Relaxed structures from a DFT study of Si on Ti's site paired with one Ti vacancy in TiSi (Pnma)

They can include metastable forms and reference structures, such as a clean host or a free molecule. Learned potentials proposed many of the starting structures, and made any amorphous part.

A periodic cell (Si49Ti46), relaxed in r2SCAN:
95
Lattice="6.5063 0 9.9791 6.5063 0 -9.9791 6.5063 10.8941 0" pbc="T T T"
Si 12.792 9.934 -8.239
Ti 10.909 8.168 -8.124
Ti 8.618 6.364 -6.85
Si 6.771 0.911 -6.779
Ti 8.576 2.744 -6.822
Si 13.307 8.15 -6.752
Si 10.05 4.54 -5.723
Si 10.056 8.18 -5.719
Ti 5.365 2.737 -5.624
Ti 11.87 6.352 -5.633
Ti 11.885 9.983 -5.631
Ti 7.661 0.913 -4.355
Ti 7.659 4.544 -4.353
Si 9.48 2.724 -4.253
Si 9.485 6.359 -4.286
Ti 14.161 8.183 -4.342
Si 9.482 9.99 -4.268
Si 15.997 10.007 -4.287
Si 6.226 2.724 -3.216
Si 6.225 6.371 -3.228
Si 12.734 6.36 -3.216
Si 12.725 10.001 -3.204
Ti 4.384 0.917 -3.091
Ti 10.91 0.909 -3.132
Ti 10.908 4.544 -3.131
Ti 10.908 8.173 -3.141
Ti 8.633 6.318 -1.901
Ti 15.126 6.37 -1.857
Ti 8.616 9.998 -1.862
Ti 15.132 9.997 -1.859
Ti 8.62 2.732 -1.842
Si 6.795 4.545 -1.774
Si 13.315 4.542 -1.776
Si 13.296 8.183 -1.767
Si 6.794 0.912 -1.747
Si 6.821 8.155 -1.73
Si 10.035 8.153 -0.753
Si 10.057 0.912 -0.715
Ti 5.355 2.76 -0.671
Si 3.516 4.538 -0.706
Si 10.057 4.544 -0.7
Ti 5.33 6.345 -0.667
Si 16.558 8.179 -0.721
Ti 18.372 9.989 -0.652
Si 3.517 0.855 -0.635
Ti 11.883 2.719 -0.642
Ti 11.876 6.357 -0.641
Ti 11.853 9.989 -0.596
Ti 7.7 0.937 0.643
Ti 1.137 0.963 0.643
Ti 7.662 4.508 0.635
Ti 14.17 4.533 0.637
Ti 14.164 8.174 0.636
Si 9.505 2.728 0.732
Si 9.358 6.389 0.677
Si 15.978 6.362 0.716
Si 8.755 9.524 0.689
Si 15.989 9.989 0.725
Si 3.074 2.692 0.794
Si 6.335 6.421 1.702
Si 10.498 10.845 1.721
Si 6.136 2.692 1.776
Si 12.709 2.746 1.782
Si 12.733 6.359 1.759
Ti 10.88 8.151 1.82
Si 12.759 10.014 1.764
Ti 10.92 0.899 1.859
Ti 4.421 4.586 1.854
Ti 10.896 4.575 1.852
Ti 8.634 2.743 3.135
Ti 8.623 6.34 3.149
Ti 15.125 10.002 3.137
Si 6.79 0.946 3.221
Si 6.781 4.546 3.165
Si 13.293 4.556 3.217
Si 13.292 8.179 3.194
Ti 8.597 9.988 3.168
Si 3.568 0.956 4.211
Si 10.064 0.917 4.276
Si 10.052 4.545 4.276
Ti 11.867 6.369 4.338
Si 10.041 8.167 4.262
Ti 11.845 10.002 4.297
Ti 5.377 2.751 4.371
Ti 7.659 0.91 5.625
Ti 7.645 4.543 5.61
Ti 14.154 8.173 5.608
Si 9.477 2.73 5.724
Si 9.474 6.359 5.715
Si 12.733 9.971 6.749
Si 6.233 2.724 6.768
Ti 10.909 8.177 6.831
Ti 10.91 4.545 6.86
Si 6.797 0.904 8.204
Ti 8.63 2.696 8.152

A periodic cell (Si49Ti46), relaxed in r2SCAN:
95
Lattice="6.5063 0 9.9791 6.5063 0 -9.9791 6.5063 10.8941 0" pbc="T T T"
Si 12.832 10.059 -8.267
Ti 10.928 8.189 -8.12
Si 6.813 0.908 -6.757
Ti 8.645 2.709 -6.819
Ti 8.61 6.354 -6.846
Si 13.297 8.2 -6.791
Si 10.05 4.546 -5.723
Si 10.05 8.175 -5.716
Ti 5.366 2.719 -5.63
Ti 11.877 6.356 -5.642
Ti 11.872 9.992 -5.63
Ti 7.643 4.556 -4.365
Ti 14.149 8.155 -4.365
Ti 7.641 0.909 -4.317
Si 9.479 6.358 -4.272
Si 9.477 9.993 -4.273
Si 9.452 2.768 -4.217
Si 15.959 9.944 -4.218
Si 6.223 2.732 -3.214
Si 12.731 6.346 -3.222
Si 6.224 6.365 -3.222
Si 12.73 9.98 -3.215
Ti 4.41 0.908 -3.141
Ti 10.891 0.909 -3.102
Ti 10.918 4.543 -3.127
Ti 10.902 8.174 -3.13
Ti 8.617 6.36 -1.859
Ti 15.124 6.351 -1.86
Ti 8.635 9.985 -1.864
Si 6.788 0.908 -1.754
Ti 8.604 2.727 -1.831
Si 13.309 4.528 -1.772
Si 6.796 4.554 -1.781
Si 6.803 8.183 -1.771
Si 13.303 8.157 -1.782
Ti 15.11 9.984 -1.831
Si 3.549 0.908 -0.756
Si 10.036 0.908 -0.694
Ti 11.841 2.726 -0.659
Ti 5.371 2.764 -0.671
Si 10.043 4.536 -0.72
Si 3.537 4.555 -0.706
Si 10.044 8.156 -0.707
Si 16.549 8.175 -0.72
Ti 11.877 9.947 -0.672
Ti 18.347 9.985 -0.659
Ti 11.87 6.343 -0.643
Ti 5.363 6.368 -0.643
Ti 7.672 0.908 0.644
Ti 7.65 4.535 0.638
Ti 14.195 4.53 0.637
Ti 7.689 8.181 0.637
Ti 14.156 8.177 0.638
Si 3.005 2.698 0.724
Si 9.472 2.728 0.733
Si 9.475 6.334 0.722
Si 15.981 6.377 0.722
Si 9.512 10.013 0.724
Si 15.978 9.983 0.733
Si 12.832 2.652 1.713
Si 6.127 2.681 1.756
Ti 4.417 4.602 1.835
Si 12.753 6.337 1.766
Si 6.247 6.374 1.766
Ti 10.923 8.109 1.835
Si 12.632 10.03 1.756
Ti 10.903 0.909 1.861
Ti 10.928 4.522 1.859
Si 3.976 0.911 2.258
Ti 8.611 2.72 3.132
Ti 8.61 6.357 3.133
Ti 15.117 9.991 3.132
Si 6.8 0.908 3.202
Si 6.777 4.523 3.186
Si 13.297 4.511 3.188
Si 13.283 8.188 3.186
Ti 8.645 10.003 3.159
Si 10.057 0.908 4.259
Ti 5.319 2.696 4.312
Si 10.05 4.537 4.263
Ti 11.877 6.356 4.337
Si 10.05 8.166 4.255
Ti 11.825 10.016 4.312
Si 3.459 0.909 4.473
Ti 7.639 0.908 5.601
Ti 7.649 4.531 5.616
Ti 14.155 8.18 5.616
Si 9.477 2.718 5.706
Si 9.479 6.354 5.707
Si 6.223 2.703 6.752
Ti 10.902 4.537 6.849
Si 12.729 10.008 6.752
Ti 10.918 8.169 6.852
Ti 8.635 2.725 8.116
Si 6.822 0.908 8.267

A periodic cell (Si49Ti46), relaxed in r2SCAN:
95
Lattice="6.5063 0 9.9791 6.5063 0 -9.9791 6.5063 10.8941 0" pbc="T T T"
Si 12.745 9.987 -8.204
Ti 10.916 8.173 -8.127
Si 6.791 0.906 -6.758
Ti 8.64 2.695 -6.837
Ti 8.615 6.361 -6.847
Si 13.306 8.183 -6.76
Si 10.049 4.542 -5.725
Si 10.056 8.17 -5.714
Ti 5.365 2.721 -5.626
Ti 11.876 6.339 -5.646
Ti 11.858 9.999 -5.624
Ti 7.643 4.553 -4.354
Ti 14.16 8.144 -4.353
Ti 7.635 0.908 -4.326
Si 9.475 6.358 -4.275
Si 9.488 10 -4.292
Si 9.45 2.766 -4.226
Si 15.959 9.943 -4.221
Ti 4.395 0.915 -3.152
Si 6.213 2.727 -3.221
Si 12.723 6.35 -3.222
Si 6.216 6.361 -3.224
Si 12.722 9.977 -3.215
Ti 10.888 0.909 -3.102
Ti 10.906 4.547 -3.137
Ti 10.901 8.169 -3.137
Ti 8.613 6.341 -1.859
Ti 15.125 6.359 -1.874
Ti 8.619 9.995 -1.864
Si 6.776 0.91 -1.763
Ti 8.603 2.723 -1.835
Si 6.781 4.545 -1.789
Si 13.301 4.533 -1.778
Si 6.797 8.174 -1.774
Si 13.298 8.158 -1.776
Ti 15.108 9.991 -1.826
Si 3.561 0.906 -0.747
Si 10.035 0.929 -0.696
Ti 5.353 2.756 -0.667
Si 10.04 4.512 -0.716
Si 3.526 4.551 -0.728
Si 10.031 8.156 -0.723
Si 16.554 8.178 -0.721
Ti 11.875 9.954 -0.658
Ti 11.871 2.72 -0.639
Ti 11.86 6.345 -0.634
Ti 5.365 6.354 -0.631
Ti 18.375 9.997 -0.63
Ti 1.153 0.904 0.636
Ti 7.672 0.883 0.614
Ti 14.179 4.521 0.635
Ti 7.638 4.552 0.609
Ti 7.677 8.181 0.641
Ti 14.157 8.185 0.645
Si 3.049 2.704 0.741
Si 9.464 6.338 0.72
Si 15.97 6.366 0.713
Si 9.579 10.007 0.75
Si 15.986 9.985 0.737
Si 9.442 2.732 0.804
Ti 10.939 0.904 1.837
Si 6.181 2.684 1.756
Si 12.743 2.718 1.777
Ti 10.949 4.548 1.832
Ti 4.402 4.582 1.84
Si 12.761 6.344 1.768
Si 6.245 6.354 1.795
Ti 10.92 8.106 1.837
Si 12.643 10.049 1.796
Si 4.132 0.935 2.292
Ti 8.614 6.368 3.131
Ti 8.648 10.02 3.138
Ti 15.107 9.967 3.129
Si 6.947 0.989 3.207
Si 6.882 4.467 3.167
Si 13.316 4.531 3.212
Si 13.269 8.184 3.197
Si 9.949 0.968 4.202
Si 9.953 4.473 4.201
Ti 5.315 2.693 4.312
Ti 11.861 6.34 4.342
Si 10.059 8.173 4.258
Ti 11.836 10.033 4.319
Si 3.46 0.906 4.469
Ti 7.638 0.884 5.647
Ti 7.642 4.55 5.634
Ti 14.158 8.183 5.617
Si 9.439 2.722 5.701
Si 9.496 6.333 5.68
Si 6.21 2.72 6.739
Ti 10.902 4.527 6.835
Ti 10.905 8.158 6.845
Si 12.713 9.985 6.756
Ti 8.614 2.716 8.127
Si 6.793 0.91 8.207

A periodic cell (Si49Ti46), relaxed in r2SCAN:
95
Lattice="6.5063 0 9.9791 6.5063 0 -9.9791 6.5063 10.8941 0" pbc="T T T"
Si 12.735 9.986 -8.2
Ti 10.915 8.169 -8.126
Ti 8.62 6.357 -6.855
Si 6.781 0.91 -6.755
Ti 8.635 2.699 -6.831
Si 13.315 8.178 -6.763
Si 10.047 4.543 -5.722
Si 10.049 8.175 -5.714
Ti 5.362 2.724 -5.628
Ti 11.881 6.35 -5.628
Ti 11.867 9.989 -5.618
Ti 7.643 4.559 -4.353
Ti 7.636 0.904 -4.326
Si 9.475 6.359 -4.273
Ti 14.152 8.141 -4.348
Si 9.471 9.989 -4.264
Si 9.445 2.765 -4.221
Si 15.956 9.943 -4.223
Ti 4.43 0.895 -3.158
Si 6.224 2.726 -3.208
Si 12.73 6.333 -3.19
Si 6.223 6.361 -3.218
Si 12.735 9.974 -3.21
Ti 10.883 0.915 -3.106
Ti 10.902 4.543 -3.135
Ti 10.907 8.173 -3.136
Ti 8.616 6.349 -1.864
Ti 15.119 6.381 -1.863
Ti 8.616 9.979 -1.85
Si 6.786 0.906 -1.753
Ti 8.607 2.722 -1.831
Si 6.795 4.548 -1.777
Si 13.412 4.48 -1.794
Si 6.787 8.17 -1.771
Si 13.289 8.164 -1.767
Ti 15.111 9.986 -1.831
Si 3.417 0.991 -0.828
Si 3.434 4.495 -0.773
Si 10.048 0.907 -0.707
Ti 5.357 2.756 -0.663
Si 10.053 4.532 -0.726
Si 10.043 8.155 -0.72
Si 16.568 8.181 -0.721
Ti 11.854 9.966 -0.668
Ti 11.87 2.718 -0.646
Ti 5.349 6.34 -0.636
Ti 11.871 6.338 -0.647
Ti 18.391 10.006 -0.642
Ti 7.682 0.905 0.643
Ti 7.654 4.537 0.639
Ti 7.686 8.202 0.639
Ti 14.169 8.163 0.64
Ti 1.136 0.887 0.658
Si 3.025 2.703 0.735
Si 9.48 2.726 0.724
Ti 14.18 4.538 0.664
Si 9.467 6.341 0.712
Si 15.993 6.353 0.694
Si 9.601 10.036 0.729
Si 15.988 9.982 0.73
Si 6.146 2.686 1.753
Si 12.738 2.72 1.761
Ti 4.411 4.584 1.836
Si 12.75 6.34 1.767
Si 6.246 6.372 1.763
Ti 10.915 8.111 1.837
Si 12.646 10.016 1.753
Ti 10.911 0.91 1.851
Ti 10.914 4.536 1.851
Si 4.061 0.959 2.256
Ti 8.618 2.721 3.122
Ti 8.617 6.341 3.136
Ti 8.64 10.016 3.13
Ti 15.12 9.989 3.133
Si 6.795 0.907 3.195
Si 6.773 4.52 3.182
Si 13.309 4.529 3.215
Si 13.285 8.183 3.19
Si 10.044 0.925 4.267
Ti 5.32 2.696 4.325
Si 10.042 4.512 4.27
Ti 11.867 6.349 4.346
Si 10.045 8.164 4.255
Ti 11.834 10.014 4.325
Si 3.454 0.907 4.461
Ti 7.631 0.889 5.58
Ti 7.637 4.55 5.588
Ti 14.15 8.184 5.619
Si 9.479 6.343 5.712
Si 9.437 2.716 5.774
Si 6.251 2.721 6.738
Ti 10.928 4.533 6.833
Ti 10.91 8.158 6.841
Si 12.721 10.004 6.78
Si 6.904 0.966 8.182

A periodic cell (Si49Ti46), relaxed in r2SCAN:
95
Lattice="6.5063 0 9.9791 6.5063 0 -9.9791 6.5063 10.8941 0" pbc="T T T"
Si 12.649 9.995 -8.151
Ti 10.866 8.136 -8.104
Si 6.786 0.921 -6.764
Ti 8.586 2.727 -6.834
Ti 8.622 6.353 -6.845
Si 13.273 8.124 -6.747
Si 10.043 4.524 -5.719
Si 10.047 8.168 -5.699
Ti 5.362 2.731 -5.63
Ti 11.856 6.33 -5.625
Ti 11.878 9.97 -5.624
Ti 7.656 0.898 -4.353
Ti 7.665 4.527 -4.361
Ti 14.154 8.163 -4.354
Si 9.483 2.69 -4.281
Si 9.476 6.349 -4.277
Si 9.477 9.988 -4.268
Si 15.986 9.995 -4.295
Ti 4.412 0.914 -3.151
Si 6.235 2.722 -3.225
Si 6.221 6.348 -3.243
Si 12.716 6.355 -3.217
Si 12.73 9.983 -3.217
Ti 10.903 0.896 -3.134
Ti 10.89 4.533 -3.131
Ti 10.888 8.169 -3.105
Ti 8.627 2.72 -1.856
Ti 8.638 6.327 -1.886
Ti 15.121 6.359 -1.862
Ti 15.133 9.983 -1.858
Si 6.803 0.908 -1.767
Si 6.81 4.541 -1.781
Si 13.292 4.546 -1.776
Si 6.822 8.125 -1.752
Si 13.302 8.168 -1.77
Ti 8.629 10.029 -1.849
Si 3.586 0.95 -0.754
Si 10.061 0.898 -0.711
Ti 5.378 2.768 -0.676
Si 3.515 4.53 -0.711
Si 10.045 4.548 -0.694
Ti 5.331 6.323 -0.667
Si 10.004 8.214 -0.673
Si 16.563 8.17 -0.712
Ti 11.871 9.974 -0.661
Ti 11.872 2.72 -0.642
Ti 11.857 6.367 -0.639
Ti 18.435 9.972 -0.606
Si 7.824 9.162 0.445
Ti 7.669 0.912 0.642
Ti 1.169 0.956 0.637
Ti 7.648 4.501 0.642
Ti 14.169 4.513 0.626
Ti 14.152 8.185 0.643
Si 9.478 2.723 0.72
Si 9.357 6.397 0.707
Si 15.961 6.35 0.71
Si 15.979 9.983 0.727
Si 3.087 2.683 0.776
Si 9.886 10.319 1.002
Si 6.301 6.396 1.709
Si 6.106 2.664 1.778
Si 12.713 2.737 1.776
Ti 10.896 4.557 1.85
Si 12.746 6.345 1.758
Si 12.648 10.03 1.779
Ti 10.892 0.926 1.859
Ti 4.405 4.57 1.856
Ti 10.927 8.124 1.859
Ti 8.612 2.722 3.128
Ti 8.558 9.944 3.098
Ti 15.132 9.989 3.136
Si 6.753 0.903 3.214
Si 6.765 4.524 3.167
Si 13.299 4.543 3.211
Ti 8.606 6.321 3.16
Si 13.303 8.179 3.186
Si 3.566 0.892 4.176
Si 10.053 0.909 4.269
Si 10.044 4.533 4.269
Ti 11.867 6.359 4.33
Si 10.039 8.162 4.25
Ti 5.365 2.723 4.365
Ti 11.885 9.96 4.374
Ti 7.651 0.906 5.621
Ti 7.639 4.54 5.609
Ti 14.15 8.173 5.627
Si 9.469 2.724 5.711
Si 9.478 6.353 5.711
Si 6.218 2.725 6.759
Ti 10.918 8.173 6.838
Si 12.746 9.977 6.786
Ti 10.908 4.535 6.853
Ti 8.609 2.725 8.127
Si 6.793 0.922 8.2

A periodic cell (Si49Ti46), relaxed in r2SCAN:
95
Lattice="6.5063 0 9.9791 6.5063 0 -9.9791 6.5063 10.8941 0" pbc="T T T"
Si 12.831 10.053 -8.27
Ti 10.927 8.184 -8.124
Si 6.812 0.903 -6.76
Ti 8.644 2.704 -6.823
Ti 8.609 6.348 -6.849
Si 13.296 8.195 -6.795
Si 10.05 4.54 -5.727
Si 10.049 8.169 -5.72
Ti 5.365 2.714 -5.633
Ti 11.876 6.35 -5.646
Ti 11.871 9.986 -5.634
Ti 7.642 4.55 -4.369
Ti 14.148 8.15 -4.369
Ti 7.64 0.903 -4.32
Si 9.478 6.352 -4.275
Si 9.476 9.987 -4.276
Si 9.452 2.762 -4.221
Si 15.958 9.938 -4.221
Si 6.223 2.726 -3.218
Si 12.73 6.34 -3.225
Si 6.223 6.36 -3.225
Si 12.729 9.974 -3.218
Ti 4.409 0.903 -3.144
Ti 10.89 0.903 -3.106
Ti 10.917 4.537 -3.13
Ti 10.901 8.169 -3.133
Ti 15.123 6.346 -1.863
Ti 8.617 6.354 -1.863
Ti 8.634 9.98 -1.867
Si 6.788 0.903 -1.757
Ti 8.603 2.721 -1.835
Si 6.796 4.549 -1.785
Si 13.308 4.523 -1.775
Si 6.802 8.178 -1.775
Si 13.302 8.151 -1.785
Ti 15.109 9.979 -1.835
Si 3.548 0.903 -0.759
Si 10.035 0.903 -0.698
Ti 11.841 2.721 -0.662
Ti 5.37 2.758 -0.675
Si 3.537 4.549 -0.71
Si 10.042 4.53 -0.723
Si 10.043 8.151 -0.71
Si 16.548 8.17 -0.723
Ti 11.877 9.942 -0.675
Ti 18.347 9.979 -0.662
Ti 11.869 6.338 -0.647
Ti 5.362 6.362 -0.647
Ti 7.671 0.903 0.641
Ti 7.649 4.529 0.635
Ti 14.195 4.525 0.633
Ti 7.688 8.175 0.633
Ti 14.155 8.171 0.635
Si 3.005 2.693 0.721
Si 9.471 2.723 0.73
Si 9.474 6.328 0.719
Si 15.98 6.372 0.719
Si 9.511 10.008 0.721
Si 15.977 9.977 0.73
Si 12.831 2.647 1.709
Si 6.125 2.675 1.753
Ti 4.416 4.597 1.832
Si 12.752 6.332 1.763
Si 6.246 6.369 1.762
Ti 10.922 8.103 1.832
Si 12.631 10.025 1.753
Ti 10.902 0.903 1.857
Ti 10.927 4.517 1.855
Si 3.975 0.903 2.255
Ti 8.61 2.714 3.129
Ti 8.609 6.352 3.13
Ti 15.116 9.986 3.129
Si 6.8 0.903 3.198
Si 6.776 4.518 3.182
Si 13.296 4.505 3.184
Si 13.282 8.183 3.182
Ti 8.644 9.996 3.156
Si 10.056 0.903 4.256
Ti 5.317 2.69 4.309
Si 10.049 4.531 4.259
Ti 11.876 6.35 4.333
Si 10.05 8.16 4.252
Ti 11.824 10.011 4.309
Si 3.457 0.903 4.47
Ti 7.638 0.903 5.597
Ti 7.648 4.525 5.613
Ti 14.154 8.175 5.613
Si 9.476 2.713 5.703
Si 9.478 6.348 5.704
Si 6.222 2.697 6.749
Si 12.728 10.003 6.749
Ti 10.901 4.532 6.846
Ti 10.917 8.163 6.849
Ti 8.634 2.72 8.112
Si 6.821 0.903 8.264

A periodic cell (Si49Ti46), relaxed in r2SCAN:
95
Lattice="6.5063 0 9.9791 6.5063 0 -9.9791 6.5063 10.8941 0" pbc="T T T"
Si 12.742 9.988 -8.206
Ti 10.917 8.16 -8.131
Ti 8.622 6.363 -6.855
Si 6.782 0.909 -6.756
Ti 8.624 2.707 -6.847
Si 13.317 8.173 -6.77
Si 10.039 4.541 -5.712
Si 10.05 8.179 -5.718
Ti 5.369 2.728 -5.627
Ti 11.873 6.348 -5.643
Ti 11.882 9.985 -5.616
Ti 14.157 8.159 -4.353
Ti 7.648 0.921 -4.327
Ti 7.646 4.543 -4.345
Si 9.473 6.363 -4.272
Si 9.473 9.989 -4.265
Si 9.451 2.756 -4.228
Si 15.964 9.957 -4.241
Si 6.189 2.724 -3.196
Si 6.239 6.345 -3.2
Si 12.731 6.348 -3.223
Si 12.751 10 -3.192
Ti 4.393 0.893 -3.133
Ti 10.89 0.911 -3.112
Ti 10.906 4.545 -3.136
Ti 10.915 8.18 -3.139
Ti 8.599 6.324 -1.867
Ti 15.127 6.348 -1.859
Ti 8.61 2.721 -1.837
Si 13.31 4.534 -1.776
Si 6.807 8.177 -1.784
Si 13.31 8.158 -1.781
Ti 8.62 10.001 -1.841
Ti 15.105 10 -1.843
Si 6.7 0.965 -1.688
Si 6.692 4.485 -1.719
Si 3.628 0.941 -0.701
Si 10.048 0.905 -0.705
Si 3.651 4.512 -0.709
Si 10.05 4.529 -0.722
Si 10.023 8.139 -0.741
Si 16.545 8.183 -0.734
Ti 11.86 9.926 -0.667
Ti 11.879 2.719 -0.639
Ti 11.867 6.35 -0.641
Ti 5.36 6.388 -0.64
Ti 18.384 9.99 -0.64
Ti 1.145 0.912 0.644
Ti 14.161 4.533 0.633
Ti 7.67 8.175 0.633
Ti 14.162 8.18 0.643
Ti 7.715 0.895 0.671
Si 9.484 2.722 0.73
Si 3.039 2.755 0.734
Ti 7.665 4.511 0.652
Si 9.463 6.337 0.711
Si 15.972 6.357 0.682
Si 9.545 9.984 0.711
Si 15.993 9.976 0.726
Si 6.089 2.668 1.707
Si 12.731 2.723 1.773
Si 12.748 6.345 1.768
Si 6.248 6.359 1.759
Ti 10.914 8.121 1.83
Si 12.641 10.034 1.759
Ti 10.912 0.901 1.857
Ti 10.91 4.542 1.856
Ti 4.393 4.62 1.871
Si 3.971 0.943 2.124
Ti 8.616 2.718 3.14
Ti 8.612 6.338 3.127
Ti 8.647 10.024 3.115
Ti 15.117 10 3.125
Si 6.785 0.926 3.211
Si 6.776 4.502 3.184
Si 13.311 4.538 3.213
Si 13.288 8.191 3.186
Si 10.046 8.17 4.248
Si 10.057 0.91 4.268
Ti 5.34 2.711 4.336
Si 10.048 4.532 4.266
Ti 11.843 10.009 4.325
Si 3.488 0.917 4.413
Ti 11.876 6.356 4.351
Ti 7.652 0.911 5.62
Ti 7.651 4.531 5.619
Ti 14.153 8.178 5.615
Si 9.478 2.721 5.726
Si 9.475 6.354 5.701
Si 6.218 2.72 6.759
Ti 10.9 4.558 6.823
Ti 10.915 8.16 6.836
Si 12.724 9.992 6.754
Ti 8.626 2.716 8.144
Si 6.802 0.909 8.208

A periodic cell (Si49Ti46), relaxed in r2SCAN:
95
Lattice="6.5063 0 9.9791 6.5063 0 -9.9791 6.5063 10.8941 0" pbc="T T T"
Si 12.728 9.998 -8.18
Ti 10.909 8.166 -8.129
Ti 8.612 6.378 -6.851
Si 6.893 0.956 -6.784
Si 13.286 8.16 -6.758
Si 9.948 4.466 -5.798
Si 10.058 8.176 -5.716
Ti 5.36 2.728 -5.633
Ti 11.859 6.33 -5.629
Ti 11.878 9.999 -5.635
Ti 7.652 0.887 -4.33
Si 9.434 2.747 -4.259
Ti 7.649 4.563 -4.334
Si 9.499 6.337 -4.301
Ti 14.159 8.174 -4.346
Si 9.476 9.99 -4.281
Si 15.991 9.981 -4.267
Si 6.229 2.722 -3.231
Si 6.218 6.356 -3.224
Si 12.724 6.359 -3.215
Si 12.722 9.991 -3.207
Ti 4.395 0.916 -3.143
Ti 10.899 0.913 -3.133
Ti 10.912 4.53 -3.15
Ti 10.902 8.175 -3.145
Ti 8.619 6.345 -1.876
Ti 15.117 6.365 -1.852
Ti 8.618 10.001 -1.87
Ti 15.124 9.991 -1.853
Si 6.79 0.914 -1.752
Ti 8.614 2.726 -1.84
Si 6.793 4.543 -1.779
Si 13.302 4.538 -1.777
Si 6.796 8.168 -1.783
Si 13.285 8.181 -1.765
Si 3.539 0.933 -0.737
Si 10.053 0.91 -0.716
Ti 5.358 2.759 -0.678
Si 3.515 4.522 -0.712
Si 10.055 4.538 -0.727
Si 10.043 8.149 -0.741
Si 16.553 8.174 -0.72
Ti 11.879 2.72 -0.634
Ti 5.351 6.346 -0.637
Ti 11.875 6.353 -0.631
Ti 11.836 10.001 -0.615
Ti 18.387 9.99 -0.634
Ti 1.12 0.912 0.609
Ti 7.697 0.936 0.639
Ti 7.653 4.533 0.638
Ti 14.186 4.52 0.63
Ti 7.631 8.153 0.632
Ti 14.158 8.163 0.642
Si 9.486 2.735 0.723
Si 9.469 6.346 0.715
Si 15.974 6.358 0.721
Si 9.398 9.936 0.666
Si 15.984 9.988 0.724
Si 3.072 2.659 0.845
Si 6.136 2.683 1.774
Si 12.759 2.728 1.774
Ti 4.438 4.584 1.818
Si 12.74 6.337 1.793
Si 6.233 6.357 1.774
Ti 10.895 8.181 1.848
Si 12.738 10.029 1.772
Ti 10.904 0.914 1.851
Ti 10.903 4.542 1.856
Si 4.166 0.43 2.099
Ti 8.644 2.742 3.127
Ti 8.618 6.358 3.133
Ti 8.615 9.95 3.132
Ti 15.116 9.996 3.13
Si 6.825 0.942 3.231
Si 6.794 4.527 3.187
Si 13.406 4.489 3.205
Si 13.286 8.18 3.209
Si 10.059 0.913 4.256
Si 3.426 0.963 4.305
Si 10.056 4.544 4.265
Ti 11.875 6.348 4.337
Si 10.054 8.159 4.277
Ti 11.849 10.006 4.334
Ti 5.363 2.729 4.358
Ti 7.653 0.912 5.624
Ti 7.643 4.536 5.617
Ti 14.164 8.163 5.618
Si 9.475 2.728 5.7
Si 9.471 6.349 5.713
Si 6.217 2.722 6.758
Ti 10.906 4.533 6.845
Ti 10.904 8.162 6.845
Si 12.722 9.984 6.752
Ti 8.623 2.718 8.115
Si 6.791 0.909 8.194

A periodic cell (Si49Ti46), relaxed in r2SCAN:
95
Lattice="6.5063 0 9.9791 6.5063 0 -9.9791 6.5063 10.8941 0" pbc="T T T"
Ti 10.859 8.141 -8.102
Si 12.634 10.026 -8.134
Si 6.786 0.932 -6.75
Ti 8.61 2.722 -6.846
Ti 8.621 6.367 -6.846
Si 13.265 8.145 -6.748
Si 10.042 4.532 -5.713
Si 10.047 8.171 -5.701
Ti 5.359 2.74 -5.634
Ti 11.854 6.343 -5.621
Ti 11.87 9.98 -5.614
Ti 7.657 0.894 -4.353
Ti 7.648 4.533 -4.364
Ti 14.152 8.162 -4.354
Si 9.477 2.712 -4.272
Si 9.473 6.352 -4.274
Si 9.47 9.988 -4.258
Si 15.985 9.952 -4.295
Si 6.226 2.722 -3.223
Si 6.222 6.343 -3.238
Si 12.727 6.353 -3.218
Si 12.733 9.98 -3.215
Ti 4.402 0.911 -3.129
Ti 10.907 0.891 -3.146
Ti 10.894 4.54 -3.126
Ti 10.909 8.168 -3.139
Ti 8.623 2.716 -1.859
Ti 8.628 6.333 -1.877
Ti 15.124 6.357 -1.861
Ti 15.134 9.978 -1.858
Si 6.806 0.909 -1.779
Si 6.804 4.532 -1.774
Si 13.303 4.534 -1.784
Si 6.816 8.124 -1.774
Si 13.305 8.166 -1.759
Ti 8.622 9.992 -1.824
Si 3.538 0.924 -0.707
Si 10.062 0.896 -0.717
Si 3.534 4.538 -0.727
Si 10.035 4.541 -0.696
Ti 5.34 6.331 -0.663
Ti 11.88 6.322 -0.658
Si 10.092 8.155 -0.75
Si 16.559 8.166 -0.705
Ti 11.883 10.005 -0.668
Ti 5.363 2.723 -0.642
Ti 11.869 2.724 -0.641
Ti 18.427 9.963 -0.602
Si 7.676 8.947 0.467
Ti 1.169 0.903 0.644
Ti 7.653 0.897 0.639
Ti 7.663 4.528 0.629
Ti 14.147 4.546 0.635
Ti 14.163 8.174 0.646
Si 2.966 2.743 0.723
Si 9.47 2.717 0.713
Si 15.965 6.345 0.717
Si 9.475 6.395 0.712
Si 15.977 9.984 0.727
Si 9.733 9.974 0.798
Si 6.287 6.393 1.719
Si 6.24 2.735 1.764
Si 12.73 2.729 1.768
Ti 10.901 4.537 1.849
Si 12.625 6.411 1.787
Si 12.634 9.948 1.79
Ti 10.887 0.935 1.866
Ti 4.422 0.974 1.869
Ti 4.403 4.549 1.859
Ti 8.61 2.735 3.134
Ti 8.563 9.976 3.085
Ti 15.132 9.979 3.137
Si 6.802 0.897 3.187
Si 6.766 4.545 3.198
Si 13.3 4.558 3.182
Ti 8.579 6.321 3.16
Si 13.257 8.175 3.223
Si 10.083 8.166 4.166
Si 3.523 0.892 4.253
Si 10.045 0.909 4.277
Ti 5.361 2.702 4.341
Si 10.043 4.543 4.261
Ti 11.875 6.334 4.358
Ti 11.885 10.007 4.375
Ti 7.643 0.907 5.622
Ti 7.654 4.551 5.611
Ti 14.156 8.169 5.629
Si 9.471 2.729 5.71
Si 9.484 6.378 5.698
Si 6.216 2.725 6.753
Ti 10.906 4.543 6.842
Si 12.745 9.976 6.785
Ti 10.913 8.168 6.851
Ti 8.615 2.724 8.124
Si 6.793 0.916 8.203
